Computed properties of BeY2P2O (P-6m2)

BeY2P2O was derived from BeY2P2S (P-6m2; itself a randomly generated crystal) by replacing S by O.

The geometry is from PBEsol (VASP, 520 eV cutoff) under symmetry constraints. Single-point runs followed with the hybrid HSE06@PBE (GPAW) and r2SCAN (Quantum ESPRESSO). Values from the machine-learned potential SevenNet-l3i5 follow a separate relaxation.

Computing times, on virtual CPUs of a shared server
Method | k-points | One run
PBEsol (VASP) | 8×8×3 | not given
r2SCAN (Quantum ESPRESSO) | 8×8×3 | 6.9 min on 2 CPUs
HSE06@PBE (GPAW) | 4×4×2 | not given
SevenNet-l3i5 | n/a | under 1 s on 1 CPU
One run is the wall time to compute the 6-atom cell from scratch, at fixed geometry with those k-points, plus any analysis of its bands, orbitals and charges, which differs between methods.

A machine-learned potential finds that this structure, once disturbed, distorts and gains at least 466 meV per atom. The formation energy's elemental references include orthorhombic P.

Band gap (eV): PBEsol gives 0.24, HSE06@PBE gives 1.12, r2SCAN gives 0.61
Formation energy (eV/atom): PBEsol gives −1.039, SevenNet-l3i5 gives −1.004
Volume per atom (Å³): PBEsol gives 20.80, SevenNet-l3i5 gives 21.26
Highest TO phonon at Γ (cm⁻¹): PBEsol gives 936, SevenNet-l3i5 gives 750

At 0 K, PBEsol finds it unstable, with imaginary vibration at the zone centre (down to 156i cm⁻¹).

The crystal is hexagonal, P-6m2 (No. 187), with a = 3.792 Å, c = 10.022 Å. Its sites are Be 1f (2/3, 1/3, 1/2); P 2i (2/3, 1/3, 0.3033); O 1a (0, 0, 0); Y 2h (1/3, 2/3, 0.1559).